Relaxed crystal structures

TlYZr2S6 (P63/mcm), relaxed in r2SCAN+rVV10:
{"group": "P6_3/mcm", "cell": {"a": 6.535, "c": 15.082}, "sites": [["Tl", "2a", 0, 0, 0.25], ["Y", "2b", 0, 0, 0], ["Zr", "4d", "1/3", "2/3", 0], ["S", "12k", 0.3513, 0, 0.0965]]}

TlLuZr2S6 (P63/mcm), relaxed in r2SCAN+rVV10:
{"group": "P6_3/mcm", "cell": {"a": 6.47, "c": 15.224}, "sites": [["Tl", "2a", 0, 0, 0.25], ["Lu", "2b", 0, 0, 0], ["Zr", "4d", "1/3", "2/3", 0], ["S", "12k", 0.3449, 0, 0.0954]]}

TlScZrS6 (C2/m), relaxed in r2SCAN:
{"group": "C2/m", "cell": {"a": 21.118, "b": 5.198, "c": 7.446, "beta": 100.16}, "sites": [["Tl", "2b", 0, 0.5, 0], ["Tl", "2d", 0, 0.5, 0.5], ["Sc", "4i", 0.3121, 0.5, 0.907], ["Zr", "4i", 0.3135, 0.5, 0.4054], ["S", "8j", 0.3919, 0.3007, 0.1974], ["S", "8j", 0.3917, 0.3007, 0.6943], ["S", "4i", 0.2284, 0.5, 0.1179], ["S", "4i", 0.2271, 0.5, 0.6107]]}

TlScZrS6 (C2/m), relaxed in r2SCAN+rVV10:
{"group": "C2/m", "cell": {"a": 6.358, "b": 20.564, "c": 6.365, "beta": 108.7}, "sites": [["Tl", "4i", 0.2524, 0, 0.7482], ["Sc", "4g", 0, 0.1858, 0], ["Zr", "4h", 0, 0.3129, 0.5], ["S", "8j", 0.3527, 0.1072, 0.1523], ["S", "8j", 0.1532, 0.1068, 0.3539], ["S", "8j", 0.2477, 0.2728, 0.2507]]}
